Relaxed structures from a DFT study of an O vacancy holding one H in amorphous Ga2O3

They can include metastable forms and reference structures, such as a clean host or a free molecule. Learned potentials proposed many of the starting structures, and made any amorphous part.

A periodic cell (Ga72HO107, charge -1), relaxed in HSE06:
180
Lattice="12.8193 0 0 0 12.8193 0 0 0 12.8193" pbc="T T T"
O 3.867 7.942 0.107
Ga 8.236 9.385 0.139
O 11.995 9.678 0.184
O 10.629 2.319 0.281
Ga 11.521 3.917 0.292
O 8.081 3.841 0.519
O 2.989 12.629 0.475
Ga 1.706 1.111 0.631
Ga 6.507 1.791 0.638
O 5.823 0.076 0.694
O 8.175 11.164 0.72
Ga 1.871 4.635 0.82
O 1.785 9.704 0.765
Ga 4.769 6.469 0.905
O 10.518 12.253 0.882
O 0.488 7.344 1.01
Ga 3.149 10.931 1.15
Ga 11.493 6.867 1.307
O 0.148 0.37 1.416
O 2.01 2.802 1.403
O 6.57 5.602 1.353
O 8.518 8.201 1.426
Ga 11.219 1.126 1.573
O 11.052 5.115 1.666
O 3.578 5.404 1.783
Ga 0.216 9.107 1.865
Ga 7.314 7.117 2.107
O 4.833 10.712 2.071
O 5.576 7.779 2.159
Ga 9.11 12.014 2.168
Ga 7.314 4.053 2.263
O 6.603 2.346 2.362
O 12.038 2.81 2.456
O 1.078 4.998 2.564
O 11.455 8.178 2.581
Ga 5.588 12.396 2.554
O 9.869 0.802 2.949
O 4.376 1.018 2.878
O 12.415 10.565 2.868
Ga 1.062 2.979 3.005
O 2.361 11.344 2.98
Ga 0.523 12.18 3
Ga 5.335 9.313 3.139
O 7.357 12.228 3.081
O 1.519 8.395 3.155
O 8.863 4.034 3.292
Ga 10.8 3.97 3.311
O 1.618 1.022 3.442
Ga 4.087 5.134 3.545
Ga 1.45 6.569 3.519
O 9.462 10.738 3.497
Ga 5.138 2.564 3.594
O 5.807 4.4 3.618
Ga 10.898 9.543 3.733
O 7.819 6.664 3.822
Ga 3.187 0.047 4.016
O 3.477 3.457 4.126
O 6.946 9.444 4.074
Ga 2.266 9.712 4.172
O 4.043 9.11 4.407
O 12.415 0.049 4.53
O 3.025 6.287 4.494
Ga 7.855 11.043 4.466
O 4.864 12.067 4.532
Ga 8.672 5.245 4.66
O 10.546 5.396 4.671
Ga 9.728 1.248 4.76
O 10.902 2.726 4.862
O 0.97 3.107 4.893
Ga 8.062 8.164 4.881
O 9.881 8.255 4.878
O 0.456 6.761 5.15
Ga 0.824 1.233 5.274
O 5.744 2.059 5.295
O 1.482 10.813 5.31
O 11.562 10.018 5.459
Ga 5.853 0.267 5.697
Ga 2.571 3.604 5.73
O 2.506 0.561 5.76
O 8.422 2.087 5.78
Ga 11.65 6.279 5.845
Ga 11.75 11.795 5.857
O 7.431 12.191 5.86
O 10.07 12.592 5.921
O 7.586 4.926 6.067
Ga 4.234 8.698 6.206
Ga 6.563 3.364 6.304
O 8.545 9.947 6.285
Ga 1.877 6.81 6.414
O 2.429 8.561 6.429
Ga 11.59 3.176 6.489
O 7.278 7.639 6.488
Ga 10.336 9.159 6.557
O 12.346 4.804 6.801
O 5.499 9.875 6.798
O 12.77 1.805 6.9
O 2.372 5.064 6.878
O 5.222 4.547 7.02
Ga 6.314 6.102 7.069
Ga 1.508 10.618 7.078
O 3.245 2.684 7.196
O 10.889 7.395 7.17
Ga 8.792 11.748 7.238
O 4.762 7.287 7.305
O 0.055 11.936 7.321
O 4.987 0.236 7.379
Ga 3.186 0.825 7.449
Ga 7.183 9.289 7.448
Ga 8.829 2.09 7.558
O 3.112 11.228 7.84
O 10.351 3.085 7.897
O 10.36 10.523 7.936
Ga 5.166 11.306 7.919
O 7.224 2.865 7.996
O 0.974 6.859 8.17
O 8.979 0.435 8.348
Ga 3.621 4.224 8.279
O 7.198 11.115 8.319
Ga 0.586 5.046 8.38
O 0.569 9.842 8.508
Ga 0.14 1.119 8.595
O 1.964 0.807 8.887
O 6.752 5.815 8.879
Ga 10.907 6.798 8.937
Ga 11.913 10.994 8.876
Ga 4.186 7.494 9.065
O 7.513 8.791 9.21
O 1.762 4.009 9.298
Ga 6.633 3.984 9.319
O 11.735 5.177 9.321
O 2.87 8.737 9.346
O 11.715 0.01 9.383
O 3.609 5.8 9.432
Ga 0.951 8.276 9.413
O 4.867 3.422 9.593
O 4.977 10.548 9.597
Ga 10.936 3.528 9.728
Ga 3.068 10.597 9.676
O 12.51 2.54 9.805
O 9.326 6.697 9.811
Ga 10.031 0.518 9.859
O 11.905 7.965 9.924
Ga 7.278 7.159 10.079
Ga 6.827 10.37 10.083
O 9.728 2.234 10.356
O 5.374 7.804 10.404
Ga 2.391 0.004 10.603
O 11.857 10.557 10.75
O 7.593 3.852 10.838
O 4.184 0.696 10.902
Ga 1.165 3.099 10.896
O 6.628 11.975 11.064
O 9.514 12.159 11.116
Ga 4.43 2.503 11.153
Ga 3.518 5.27 11.176
O 1.206 8.69 11.274
Ga 9.508 6.039 11.527
Ga 11.249 8.647 11.512
O 1.454 1.316 11.586
O 2.958 3.539 11.586
O 10.331 4.381 11.592
O 7.716 6.434 11.771
Ga 4.983 8.935 11.842
O 6.787 9.382 11.818
O 9.651 9.579 11.809
Ga 9.029 2.831 12.025
Ga 0.656 10.337 12.008
H 0.932 11.838 12.047
Ga 4.978 12.221 12.004
O 5.089 5.591 12.076
O 4.168 10.566 12.223
Ga 10.693 11.141 12.214
Ga 8.01 12.38 12.163
Ga 6.769 4.75 12.283
O 2.222 5.964 12.301
O 0.386 4.006 12.419
O 10.761 7.066 12.434
O 5.573 2.969 12.475
O 8.058 1.307 12.606
Ga 1.958 7.786 12.73

A periodic cell (Ga72HO107, charge +1), relaxed in r2SCAN:
180
Lattice="12.8193 0 0 0 12.8193 0 0 0 12.8193" pbc="T T T"
O 3.788 7.978 0.151
Ga 8.164 9.309 0.167
O 10.638 2.293 0.32
Ga 11.522 3.894 0.34
O 2.89 12.583 0.357
O 8.176 3.848 0.575
O 8.321 11.15 0.645
O 5.844 0.026 0.684
Ga 1.693 1.143 0.654
Ga 6.508 1.764 0.7
O 1.674 9.822 0.713
Ga 1.94 4.576 0.816
Ga 4.753 6.48 0.922
O 0.442 7.446 0.98
Ga 3.164 10.941 1.132
O 10.53 12.283 1.084
Ga 11.485 6.845 1.313
O 0.148 0.368 1.387
O 6.574 5.538 1.397
O 2.059 2.786 1.461
O 8.564 8.178 1.473
Ga 11.227 1.168 1.679
O 11.039 5.115 1.692
O 3.577 5.428 1.839
Ga 0.33 9.061 2.007
O 4.849 10.686 2.021
Ga 7.355 7.05 2.102
O 5.635 7.787 2.064
Ga 9.055 12.105 2.246
Ga 7.362 3.996 2.303
O 6.665 2.272 2.435
O 12.064 2.811 2.505
O 11.428 8.263 2.467
O 1.087 4.993 2.569
Ga 5.566 12.375 2.57
O 12.423 10.567 2.783
O 4.367 1.009 2.851
O 2.402 11.327 2.916
O 9.787 0.906 3.009
Ga 0.551 12.18 2.952
Ga 1.107 2.988 3.061
O 1.644 8.346 3.137
Ga 5.38 9.287 3.086
O 7.324 12.175 3.083
O 8.883 3.979 3.366
Ga 10.814 3.957 3.367
O 1.633 0.997 3.451
O 9.46 10.783 3.518
Ga 5.149 2.534 3.618
Ga 4.128 5.106 3.591
Ga 1.522 6.507 3.556
O 5.83 4.35 3.658
Ga 10.836 9.538 3.685
O 7.79 6.601 3.838
Ga 3.185 0.058 4.038
O 6.968 9.412 4.037
O 3.456 3.433 4.14
Ga 2.381 9.722 4.116
O 12.385 0.079 4.434
O 4.104 9.055 4.371
Ga 7.851 11.004 4.507
O 4.843 12.046 4.53
O 3.076 6.27 4.566
Ga 8.687 5.219 4.711
O 10.568 5.411 4.67
Ga 9.655 1.302 4.819
O 9.865 8.238 4.812
O 10.888 2.725 4.928
O 0.965 3.078 4.947
Ga 8.044 8.118 4.863
O 0.493 6.768 5.148
O 1.512 10.805 5.205
Ga 0.794 1.2 5.311
O 5.706 2.033 5.337
O 11.563 9.991 5.395
Ga 5.831 0.242 5.718
Ga 11.697 11.79 5.694
O 2.496 0.559 5.789
Ga 2.582 3.569 5.774
O 8.372 2.11 5.892
Ga 11.691 6.254 5.851
O 7.428 12.203 5.861
O 10.045 12.597 5.91
O 7.612 4.898 6.127
Ga 4.289 8.685 6.185
O 8.545 9.941 6.25
Ga 6.608 3.309 6.345
Ga 1.921 6.802 6.42
O 2.463 8.581 6.441
O 7.306 7.61 6.497
Ga 10.323 9.125 6.498
Ga 11.58 3.166 6.552
O 5.572 9.884 6.689
O 12.36 4.79 6.826
O 2.362 5.045 6.921
O 12.737 1.765 6.96
O 5.234 4.523 7.045
Ga 1.563 10.485 6.96
Ga 6.333 6.076 7.089
O 10.872 7.38 7.132
O 0.079 11.921 7.116
Ga 8.782 11.752 7.238
O 3.267 2.675 7.254
O 4.779 7.292 7.319
O 4.978 0.184 7.41
Ga 7.209 9.26 7.45
Ga 3.193 0.815 7.476
Ga 8.826 2.094 7.679
O 3.103 11.123 7.793
O 10.341 10.492 7.905
Ga 5.182 11.239 7.89
O 10.332 3.133 7.958
O 7.193 2.822 8.088
O 0.941 6.87 8.144
Ga 3.666 4.24 8.299
O 7.228 11.094 8.317
O 9.073 0.405 8.382
Ga 0.609 5.044 8.393
O 0.528 9.808 8.403
Ga 11.979 11.058 8.489
Ga 0.153 1.141 8.68
O 1.966 0.79 8.911
O 6.762 5.809 8.906
Ga 10.886 6.808 8.909
Ga 4.203 7.53 9.076
O 7.558 8.753 9.222
O 1.757 4.006 9.355
Ga 6.654 3.994 9.383
O 11.765 5.225 9.368
O 3.566 5.841 9.414
Ga 0.908 8.264 9.376
O 2.818 8.702 9.42
O 5.04 10.217 9.446
O 11.815 12.656 9.466
Ga 3.133 10.54 9.607
O 4.868 3.526 9.713
Ga 10.925 3.56 9.776
O 9.331 6.668 9.834
O 11.766 8.183 9.787
Ga 10.112 0.466 9.906
O 12.477 2.525 9.854
H 3.719 12.06 9.961
Ga 7.285 7.137 10.111
Ga 6.828 10.31 10.069
O 9.751 2.181 10.388
O 5.371 7.734 10.46
O 1.626 11.3 10.619
Ga 2.452 0.218 10.664
Ga 1.144 3.161 10.945
O 7.618 3.858 10.905
O 6.537 11.947 10.998
O 4.204 0.91 11.125
Ga 3.539 5.317 11.158
O 9.497 12.127 11.152
Ga 4.478 2.676 11.323
O 1.053 8.493 11.27
Ga 11.15 8.598 11.448
Ga 9.509 5.996 11.542
O 1.395 1.395 11.631
O 10.357 4.355 11.6
O 2.944 3.619 11.708
O 7.738 6.457 11.832
Ga 4.942 8.911 11.846
O 9.596 9.522 11.836
O 6.738 9.394 11.854
Ga 0.933 10.261 11.89
Ga 4.918 12.243 11.993
Ga 9.043 2.801 12.059
O 5.096 5.62 12.105
O 11.951 10.209 12.108
Ga 7.889 12.378 12.121
O 4.104 10.559 12.152
O 2.216 5.93 12.311
Ga 6.799 4.757 12.373
O 10.809 7.051 12.411
O 0.383 4.019 12.477
Ga 10.388 11.167 12.476
O 8.033 1.287 12.609
O 5.618 3.079 12.665
Ga 1.925 7.685 12.694

A periodic cell (Ga72HO107, charge +1), relaxed in HSE06:
180
Lattice="12.8193 0 0 0 12.8193 0 0 0 12.8193" pbc="T T T"
O 3.793 7.965 0.132
Ga 8.16 9.345 0.171
O 10.627 2.312 0.331
Ga 11.512 3.908 0.329
O 2.849 12.581 0.366
O 8.165 3.852 0.567
O 8.296 11.175 0.649
O 5.822 0.037 0.687
Ga 1.67 1.145 0.65
Ga 6.501 1.763 0.694
O 1.685 9.822 0.72
Ga 1.929 4.578 0.837
Ga 4.752 6.473 0.918
O 0.437 7.463 0.968
Ga 3.163 10.956 1.137
O 10.519 12.289 1.076
Ga 11.486 6.855 1.306
O 0.13 0.389 1.406
O 6.576 5.551 1.388
O 2.033 2.785 1.463
O 8.527 8.196 1.463
Ga 11.212 1.179 1.681
O 11.055 5.125 1.687
O 3.581 5.418 1.832
Ga 0.335 9.061 2.013
O 4.837 10.691 2.039
Ga 7.338 7.063 2.103
O 5.614 7.785 2.077
Ga 9.05 12.102 2.243
Ga 7.356 4.002 2.291
O 6.662 2.282 2.421
O 12.048 2.819 2.521
O 11.428 8.267 2.462
O 1.094 4.997 2.58
Ga 5.565 12.379 2.57
O 12.425 10.569 2.772
O 4.377 1.014 2.864
O 2.398 11.33 2.929
O 9.791 0.895 3.013
Ga 0.549 12.183 2.953
Ga 1.083 2.979 3.061
O 1.634 8.339 3.148
Ga 5.367 9.287 3.096
O 7.322 12.179 3.083
O 8.881 4.002 3.351
Ga 10.804 3.966 3.369
O 1.634 0.994 3.454
O 9.448 10.775 3.506
Ga 5.163 2.537 3.625
O 5.831 4.352 3.637
Ga 4.128 5.098 3.58
Ga 1.529 6.503 3.576
Ga 10.824 9.533 3.678
O 7.791 6.615 3.832
Ga 3.189 0.066 4.035
O 6.956 9.417 4.043
Ga 2.379 9.722 4.11
O 3.48 3.435 4.159
O 12.397 0.075 4.442
O 4.096 9.058 4.384
Ga 7.845 11.006 4.499
O 4.845 12.059 4.529
O 3.087 6.262 4.556
Ga 8.678 5.229 4.701
O 10.561 5.409 4.68
Ga 9.666 1.297 4.821
O 9.851 8.244 4.809
O 10.882 2.73 4.933
O 0.98 3.067 4.945
Ga 8.033 8.125 4.865
O 0.494 6.749 5.163
O 1.498 10.768 5.213
Ga 0.805 1.193 5.314
O 5.728 2.033 5.339
O 11.545 9.991 5.38
Ga 5.835 0.242 5.719
Ga 11.698 11.782 5.687
O 2.5 0.55 5.791
Ga 2.587 3.579 5.774
O 8.383 2.101 5.89
Ga 11.69 6.24 5.861
O 7.427 12.193 5.859
O 10.047 12.589 5.904
O 7.603 4.9 6.111
Ga 4.283 8.674 6.195
O 8.541 9.935 6.255
Ga 6.612 3.312 6.352
Ga 1.906 6.796 6.442
O 7.299 7.611 6.494
O 2.467 8.558 6.463
Ga 10.318 9.123 6.487
Ga 11.585 3.153 6.555
O 5.561 9.873 6.705
O 12.363 4.777 6.833
O 2.376 5.049 6.921
O 12.743 1.757 6.96
Ga 1.562 10.477 6.965
O 5.246 4.521 7.061
Ga 6.338 6.075 7.096
O 10.876 7.38 7.129
O 0.077 11.904 7.105
Ga 8.78 11.746 7.232
O 3.261 2.68 7.255
O 4.79 7.291 7.332
O 4.97 0.175 7.402
Ga 7.203 9.259 7.448
Ga 3.196 0.826 7.474
Ga 8.831 2.085 7.67
O 3.104 11.101 7.792
O 10.347 10.488 7.893
Ga 5.176 11.235 7.894
O 10.34 3.111 7.959
O 7.208 2.828 8.084
O 0.934 6.862 8.161
Ga 3.671 4.241 8.298
O 7.225 11.089 8.314
O 9.078 0.399 8.377
Ga 0.592 5.043 8.41
O 0.531 9.814 8.418
Ga 11.978 11.06 8.478
Ga 0.163 1.15 8.682
O 1.971 0.783 8.909
O 6.777 5.803 8.905
Ga 10.886 6.82 8.909
Ga 4.201 7.518 9.082
O 7.55 8.752 9.216
O 1.746 4.016 9.362
Ga 6.655 3.99 9.379
O 11.742 5.224 9.356
O 3.575 5.829 9.427
Ga 0.914 8.267 9.38
O 2.824 8.697 9.418
O 11.819 12.661 9.445
O 5.04 10.228 9.457
Ga 3.132 10.537 9.6
O 4.874 3.51 9.703
O 12.481 2.531 9.85
Ga 10.924 3.555 9.772
O 9.338 6.695 9.838
O 11.775 8.177 9.801
Ga 10.122 0.472 9.893
H 3.734 12.069 9.935
Ga 7.279 7.138 10.108
Ga 6.827 10.306 10.062
O 9.765 2.18 10.395
O 5.373 7.739 10.456
O 1.654 11.292 10.635
Ga 2.457 0.214 10.671
O 7.616 3.852 10.9
Ga 1.144 3.163 10.95
O 6.565 11.942 10.999
O 4.202 0.895 11.141
Ga 3.535 5.304 11.169
O 9.528 12.14 11.154
Ga 4.48 2.663 11.311
O 1.078 8.49 11.27
Ga 11.143 8.607 11.449
Ga 9.508 6.003 11.534
O 1.393 1.394 11.625
O 10.353 4.363 11.595
O 2.948 3.604 11.693
O 7.736 6.443 11.814
Ga 4.947 8.915 11.843
O 6.744 9.392 11.844
O 9.613 9.551 11.866
Ga 0.954 10.249 11.896
Ga 4.951 12.233 11.978
Ga 9.034 2.807 12.055
O 5.093 5.614 12.104
O 11.97 10.213 12.083
Ga 7.922 12.389 12.107
O 4.125 10.567 12.168
O 2.218 5.915 12.327
Ga 6.797 4.754 12.363
O 10.793 7.066 12.414
O 0.378 4.016 12.479
Ga 10.428 11.183 12.467
O 8.021 1.294 12.596
O 5.622 3.071 12.644
Ga 1.93 7.673 12.693

A periodic cell (Ga72HO107, charge +1), relaxed in r2SCAN:
180
Lattice="12.8193 0 0 0 12.8193 0 0 0 12.8193" pbc="T T T"
O 3.837 7.954 0.138
Ga 8.21 9.338 0.204
O 10.616 2.375 0.317
Ga 11.5 3.97 0.285
O 2.634 12.483 0.394
O 8.151 3.843 0.517
Ga 6.5 1.635 0.563
O 5.793 12.759 0.561
O 1.728 9.694 0.669
O 8.259 11.073 0.828
Ga 1.626 1.163 0.887
Ga 1.89 4.666 0.851
Ga 4.782 6.474 0.926
O 0.402 7.435 0.883
O 10.341 12.488 0.995
Ga 3.236 10.866 1.068
O 12.728 0.308 1.25
Ga 11.413 6.918 1.204
O 6.574 5.535 1.363
O 8.638 8.127 1.443
O 2.023 2.891 1.488
O 11.012 5.175 1.642
Ga 11.091 1.288 1.754
O 3.559 5.47 1.858
Ga 0.328 9.021 1.969
O 4.888 10.631 2.035
Ga 7.382 7.038 2.078
O 5.656 7.759 2.112
Ga 7.337 3.959 2.237
O 6.632 2.243 2.297
Ga 9.044 12.046 2.295
Ga 5.616 12.33 2.432
O 12.019 2.855 2.522
O 11.485 8.17 2.543
O 1.036 5.038 2.605
O 12.396 10.559 2.685
O 4.402 0.944 2.777
O 2.433 11.212 2.847
Ga 0.539 12.133 2.86
O 1.673 0.869 3.015
O 9.733 0.893 3.067
Ga 1.053 3.07 3.056
O 1.665 8.326 3.102
Ga 5.393 9.26 3.125
O 7.316 12.194 3.158
O 8.855 3.985 3.328
Ga 10.777 4.039 3.337
Ga 5.158 2.482 3.541
O 5.822 4.304 3.598
Ga 4.125 5.086 3.595
Ga 1.506 6.529 3.585
O 9.478 10.76 3.576
Ga 10.787 9.437 3.668
O 7.776 6.596 3.83
Ga 3.17 12.803 3.885
O 3.466 3.406 4.122
O 6.969 9.403 4.086
Ga 2.418 9.688 4.101
O 12.424 0.113 4.351
O 4.151 9.067 4.456
Ga 7.846 10.983 4.544
O 4.794 11.992 4.519
O 3.063 6.253 4.594
Ga 8.626 5.193 4.702
O 10.526 5.418 4.693
O 9.84 8.181 4.836
Ga 9.626 1.333 4.85
O 10.854 2.759 4.915
O 0.991 2.959 4.899
Ga 8.011 8.083 4.904
O 1.511 10.802 5.134
O 0.509 6.804 5.175
O 5.737 1.976 5.255
O 11.551 9.953 5.34
Ga 0.709 1.156 5.424
Ga 11.669 11.759 5.535
Ga 5.817 0.177 5.649
O 2.468 0.579 5.597
Ga 2.607 3.476 5.761
Ga 11.685 6.302 5.835
O 8.365 2.101 5.941
O 7.4 12.112 5.948
O 10.044 12.585 5.875
O 7.528 4.869 6.102
Ga 6.563 3.25 6.33
Ga 4.282 8.796 6.291
O 8.528 9.853 6.285
Ga 2.014 6.798 6.389
O 2.436 8.655 6.418
Ga 11.503 3.262 6.531
O 7.159 7.583 6.486
Ga 10.326 9.115 6.494
O 12.355 4.839 6.805
O 2.32 4.974 6.909
Ga 1.557 10.542 6.903
O 0.063 11.96 6.929
O 12.683 1.876 6.966
O 5.149 4.438 7.006
Ga 6.202 6.02 7.061
O 5.496 9.906 7.105
O 3.224 2.526 7.224
O 10.936 7.429 7.154
Ga 3.219 0.61 7.327
O 4.624 7.231 7.259
Ga 8.855 11.746 7.251
O 5.077 0.186 7.387
Ga 7.206 9.194 7.5
Ga 8.815 2.123 7.736
O 2.919 11.462 7.815
O 10.357 10.531 7.87
O 10.317 3.194 7.979
O 7.145 2.786 8.08
O 1.05 6.911 8.157
Ga 5.627 11.448 8.198
Ga 3.587 4.106 8.314
O 9.076 0.414 8.404
Ga 0.67 5.069 8.357
O 0.539 9.966 8.431
Ga 11.98 11.2 8.37
O 7.462 11.001 8.468
Ga 0.104 1.393 8.707
O 1.867 0.789 8.794
O 6.624 5.751 8.886
Ga 10.947 6.862 8.947
Ga 4.059 7.5 9.029
H 1.793 12.652 8.964
O 7.58 8.611 9.21
O 2.882 8.913 9.219
O 11.823 12.817 9.245
O 1.738 3.883 9.287
Ga 0.945 8.373 9.31
Ga 6.571 3.93 9.376
O 11.856 5.278 9.359
O 3.528 5.787 9.423
O 4.802 3.396 9.676
O 9.347 6.571 9.728
Ga 3.078 10.785 9.652
Ga 10.915 3.67 9.796
O 11.752 8.295 9.833
O 4.951 11.019 9.826
Ga 10.171 0.529 9.893
O 12.439 2.59 10.005
Ga 7.106 7.062 10.107
O 9.741 2.234 10.348
O 5.284 7.839 10.335
Ga 7.62 10.114 10.329
O 7.61 3.838 10.847
O 4.214 0.602 11.044
Ga 1.19 3.139 11.019
O 7.178 11.789 11.078
Ga 4.384 2.412 11.239
Ga 3.571 5.246 11.167
O 1.228 8.545 11.167
O 10.111 12.187 11.283
Ga 2.307 12.626 11.322
Ga 10.846 8.779 11.377
O 9.17 9.536 11.37
Ga 9.45 6.033 11.469
O 0.35 11.82 11.536
O 10.351 4.417 11.565
Ga 5.351 12.004 11.623
O 2.983 3.56 11.661
O 1.493 1.442 11.784
O 7.671 6.409 11.761
Ga 4.943 8.919 11.819
O 6.733 9.248 11.925
Ga 9.022 2.798 12.025
Ga 0.723 10.112 11.959
O 5.113 5.617 12.083
O 4.216 10.58 12.224
Ga 6.761 4.688 12.319
O 2.253 5.929 12.305
Ga 8.524 12.294 12.278
O 10.621 7.196 12.365
O 5.613 2.938 12.489
O 0.382 4.088 12.483
O 11.747 9.932 12.541
O 8.106 1.228 12.559
Ga 11.566 11.905 12.554
Ga 1.966 7.705 12.685

A periodic cell (Ga72HO107, charge +1), relaxed in HSE06:
180
Lattice="12.8193 0 0 0 12.8193 0 0 0 12.8193" pbc="T T T"
O 3.82 7.933 0.125
Ga 8.21 9.357 0.184
O 10.63 2.389 0.348
Ga 11.513 3.981 0.28
O 2.623 12.537 0.372
O 8.135 3.84 0.509
Ga 6.493 1.646 0.566
O 5.798 12.763 0.55
Ga 1.579 1.228 0.719
O 1.711 9.726 0.698
O 8.334 11.104 0.78
Ga 1.904 4.635 0.861
Ga 4.784 6.464 0.923
O 0.409 7.452 0.903
O 10.492 12.464 1.028
Ga 3.198 10.923 1.08
Ga 11.416 6.938 1.203
O 0.039 0.445 1.418
O 6.581 5.549 1.361
O 8.608 8.15 1.423
O 2.032 2.845 1.496
O 11.044 5.189 1.631
Ga 11.161 1.298 1.764
O 3.584 5.437 1.846
Ga 0.338 9.032 2.001
Ga 7.369 7.059 2.073
O 5.641 7.775 2.102
O 4.841 10.657 2.06
Ga 7.332 3.971 2.234
O 6.613 2.261 2.289
Ga 9.097 12.068 2.257
Ga 5.611 12.343 2.433
O 11.474 8.208 2.522
O 12.039 2.889 2.55
O 1.083 5.031 2.598
O 12.428 10.573 2.715
O 4.398 0.945 2.799
O 2.411 11.294 2.872
Ga 0.557 12.179 2.916
O 9.761 0.899 3.041
Ga 1.077 3.05 3.078
O 1.664 8.338 3.135
Ga 5.373 9.271 3.122
O 7.333 12.2 3.096
O 8.86 4.023 3.303
Ga 10.781 4.049 3.335
O 1.648 0.96 3.385
O 9.475 10.777 3.548
Ga 5.162 2.484 3.557
O 5.829 4.305 3.597
Ga 4.133 5.08 3.588
Ga 1.53 6.524 3.593
Ga 10.807 9.481 3.667
O 7.78 6.627 3.819
Ga 3.208 0.008 3.972
O 3.486 3.411 4.148
O 6.957 9.428 4.069
Ga 2.413 9.723 4.101
O 12.385 0.092 4.391
O 4.137 9.088 4.461
Ga 7.839 11.013 4.491
O 4.834 12.01 4.534
O 3.086 6.252 4.579
Ga 8.634 5.222 4.679
O 10.531 5.434 4.675
Ga 9.654 1.319 4.831
O 9.832 8.216 4.813
O 10.837 2.774 4.91
O 0.997 3.054 4.936
Ga 8.01 8.117 4.886
O 0.514 6.78 5.178
O 1.546 10.807 5.181
Ga 0.818 1.177 5.272
O 5.739 1.983 5.274
O 11.541 9.968 5.354
Ga 11.677 11.77 5.597
Ga 5.832 0.19 5.683
O 2.529 0.56 5.707
Ga 2.617 3.525 5.781
Ga 11.692 6.269 5.837
O 8.364 2.082 5.896
O 7.408 12.108 5.922
O 10.04 12.584 5.89
O 7.546 4.883 6.08
Ga 6.572 3.278 6.315
Ga 4.276 8.784 6.292
O 8.521 9.856 6.286
Ga 1.981 6.813 6.416
Ga 11.565 3.2 6.511
O 7.16 7.598 6.461
O 2.441 8.638 6.464
Ga 10.315 9.106 6.477
O 12.354 4.81 6.811
O 12.723 1.8 6.897
O 2.342 5.017 6.922
Ga 1.554 10.547 6.948
O 5.172 4.466 6.999
O 0.054 11.893 6.999
Ga 6.229 6.036 7.057
O 10.918 7.405 7.131
O 5.479 9.909 7.099
Ga 8.839 11.728 7.234
O 3.239 2.586 7.254
O 4.664 7.253 7.288
O 5.082 0.18 7.42
Ga 3.255 0.686 7.39
Ga 7.191 9.201 7.483
Ga 8.822 2.102 7.673
O 10.34 10.498 7.878
O 2.905 11.439 7.887
O 7.178 2.807 8.049
O 10.351 3.116 7.953
O 1.014 6.904 8.174
Ga 5.589 11.423 8.218
Ga 3.618 4.155 8.316
O 9.045 0.406 8.385
Ga 0.647 5.067 8.363
Ga 11.958 11.134 8.412
O 0.551 9.947 8.498
O 7.433 10.996 8.463
Ga 0.089 1.31 8.639
O 1.868 0.749 8.798
H 1.831 12.595 8.813
O 6.654 5.748 8.876
Ga 10.928 6.836 8.919
Ga 4.09 7.501 9.05
O 7.545 8.61 9.194
O 1.752 3.946 9.301
O 11.817 5.25 9.34
Ga 0.934 8.345 9.347
O 2.874 8.867 9.282
O 11.793 12.775 9.258
Ga 6.6 3.928 9.361
O 3.565 5.79 9.443
O 4.832 3.394 9.657
O 9.344 6.603 9.747
Ga 3.053 10.735 9.677
Ga 10.925 3.619 9.766
O 11.742 8.248 9.82
O 4.92 10.978 9.842
Ga 10.14 0.518 9.861
O 12.47 2.574 9.9
Ga 7.121 7.056 10.098
Ga 7.582 10.103 10.313
O 9.77 2.212 10.375
O 5.3 7.834 10.365
O 7.627 3.837 10.838
O 4.199 0.599 11.017
Ga 1.187 3.148 10.957
O 7.103 11.791 11.037
Ga 4.399 2.407 11.203
Ga 3.565 5.229 11.18
O 1.2 8.549 11.202
O 9.989 12.168 11.243
Ga 10.795 8.704 11.334
O 9.14 9.51 11.336
Ga 2.299 12.604 11.279
Ga 9.441 5.993 11.464
O 2.987 3.531 11.638
O 10.362 4.394 11.556
O 0.263 11.816 11.623
Ga 5.299 12 11.624
O 1.464 1.429 11.675
O 7.669 6.393 11.75
Ga 4.93 8.925 11.835
O 6.711 9.296 11.941
Ga 9.046 2.797 12.043
Ga 0.685 10.108 12.003
O 5.107 5.595 12.092
Ga 8.403 12.313 12.222
Ga 6.76 4.679 12.304
O 2.242 5.904 12.315
O 4.191 10.582 12.251
O 10.604 7.158 12.366
Ga 11.404 11.77 12.441
O 5.622 2.922 12.454
O 0.399 4.03 12.477
O 11.683 9.865 12.484
O 8.111 1.239 12.584
Ga 1.955 7.684 12.687
